Relaxed surfaces of InBi4Se7 (C2/m)

Miller indices refer to the conventional cell with roughly a = 13.6 Å, b = 4.2 Å, c = 12.4 Å, beta = 107.0°. A slab's termination, or an adsorbate's site, needn't be the most stable one. Unless it was free, the lattice is the bulk crystal's, which may come from another functional.

A (001) slab (4 Bi, 1 In and 7 Se atoms), relaxed in RPBE with the first 4 atoms held:
12
Lattice="4.2706 0 0 -2.1353 7.1013 0 0 0 25.5169" pbc="T T F"
Se 2.135 1.968 10.596
Bi 0 4.161 11.731
Se 2.135 5.884 12.52
Se 2.135 1.726 14.874
Se 0 1.235 7.177
Bi 2.135 2.905 8.029
Se 0 5.146 9.148
In 2.135 7.099 9.835
Bi 2.135 6.934 15.866
Se 0 5.106 16.789
Bi 2.135 2.95 17.307
Se 0 1.202 18.298

A (001) slab (4 Bi, 1 In and 7 Se atoms), relaxed in RPBE with the first 7 atoms held:
12
Lattice="4.2706 0 0 -2.1353 7.1013 0 0 0 25.5169" pbc="T T F"
Se 0 1.202 5.969
Bi 2.135 2.95 6.96
Se 0 5.106 7.478
Bi 2.135 6.934 8.401
Se 2.135 1.726 9.393
Se 2.135 5.884 11.747
Bi 0 4.161 12.536
Se 2.135 1.922 13.596
In 2.135 7.082 14.407
Se 0 5.134 15.119
Bi 2.135 2.874 16.171
Se 0 1.212 17.04

A (001) slab with H added as an adsorbate (8 Bi, 1 H, 2 In and 14 Se atoms), relaxed in RPBE with the first 14 atoms held:
25
Lattice="2.1353 7.1013 0 -8.5412 0 0 0 0 25.5169" pbc="T T F"
Se -4.271 1.202 5.969
Se 0 1.202 5.969
Bi -6.406 2.95 6.96
Bi -2.135 2.95 6.96
Se -4.271 5.106 7.478
Se 0 5.106 7.478
Bi -6.406 6.934 8.401
Bi -2.135 6.934 8.401
Se -6.406 1.726 9.393
Se -2.135 1.726 9.393
Se -6.406 5.884 11.747
Se -2.135 5.884 11.747
Bi -4.271 4.161 12.536
Bi 0 4.161 12.536
Se -2.184 1.993 13.568
Se -6.346 2.04 13.683
In -4.225 0.037 14.404
In -0.01 0.019 14.409
Se -0.092 5.051 15.131
Se -4.165 5.058 15.192
Bi -2.2 3.048 16.083
Bi -6.261 2.994 16.23
Se -4.265 1.244 17.068
Se 0.099 1.427 17.505
H 0.09 2.44 18.608

A (001) slab with H added as an adsorbate (8 Bi, 1 H, 2 In and 14 Se atoms), relaxed in RPBE with the first 16 atoms held:
25
Lattice="2.1353 7.1013 0 -8.5412 0 0 0 0 25.5169" pbc="T T F"
Se -4.271 1.235 5.927
Se 0 1.235 5.927
Bi -6.406 2.905 6.779
Bi -2.135 2.905 6.779
Se -4.271 5.146 7.898
Se 0 5.146 7.898
In -2.135 7.099 8.585
In 2.135 7.099 8.585
Se -6.406 1.968 9.346
Se -2.135 1.968 9.346
Bi -4.271 4.161 10.481
Bi 0 4.161 10.481
Se -6.406 5.884 11.27
Se -2.135 5.884 11.27
Se -6.406 1.726 13.624
Se -2.135 1.726 13.624
Bi -2.256 6.811 14.287
Bi -6.324 6.907 14.345
Se -0.001 4.917 15.295
Se -4.277 5.006 15.366
Bi -2.227 2.73 16.124
Bi -6.325 2.723 16.185
H -0.02 5.551 16.635
Se -4.276 0.96 16.99
Se 0.001 1.048 16.97

A (001) slab (8 Bi, 2 In and 14 Se atoms), relaxed in RPBE with the first 14 atoms held:
24
Lattice="2.1353 7.1013 0 -8.5412 0 0 0 0 25.5169" pbc="T T F"
Se -4.271 1.202 5.969
Se 0 1.202 5.969
Bi -6.406 2.95 6.96
Bi -2.135 2.95 6.96
Se -4.271 5.106 7.478
Se 0 5.106 7.478
Bi -6.406 6.934 8.401
Bi -2.135 6.934 8.401
Se -6.406 1.726 9.393
Se -2.135 1.726 9.393
Se -6.406 5.884 11.747
Se -2.135 5.884 11.747
Bi -4.271 4.161 12.536
Bi 0 4.161 12.536
Se -2.227 1.901 13.611
Se -6.341 1.98 13.625
In -4.281 0.012 14.351
In 2.126 7.091 14.521
Se -0.14 5.065 15.124
Se -4.123 5.183 15.089
Bi -2.118 2.967 16.137
Bi -6.383 2.856 16.254
Se -4.314 1.069 16.916
Se 0.039 1.425 17.241

A (001) slab with OH added as an adsorbate (8 Bi, 1 H, 2 In, 1 O and 14 Se atoms), relaxed in RPBE with the first 14 atoms held:
26
Lattice="2.1353 7.1013 0 -8.5412 0 0 0 0 25.5169" pbc="T T F"
Se -4.271 1.202 5.969
Se 0 1.202 5.969
Bi -6.406 2.95 6.96
Bi -2.135 2.95 6.96
Se -4.271 5.106 7.478
Se 0 5.106 7.478
Bi -6.406 6.934 8.401
Bi -2.135 6.934 8.401
Se -6.406 1.726 9.393
Se -2.135 1.726 9.393
Se -6.406 5.884 11.747
Se -2.135 5.884 11.747
Bi -4.271 4.161 12.536
Bi 0 4.161 12.536
Se -2.087 1.829 13.448
Se -6.414 1.899 13.604
In -4.143 0.111 14.313
In -0.101 0.088 14.305
Se -4.337 5.258 15.043
Se 0.048 5.231 15.07
Bi -6.375 2.888 16.166
Bi -2.14 3.005 16.516
Se 0.014 1.14 16.888
Se -4.266 1.189 16.978
O -2.076 3.779 18.517
H -2.28 3.107 19.189
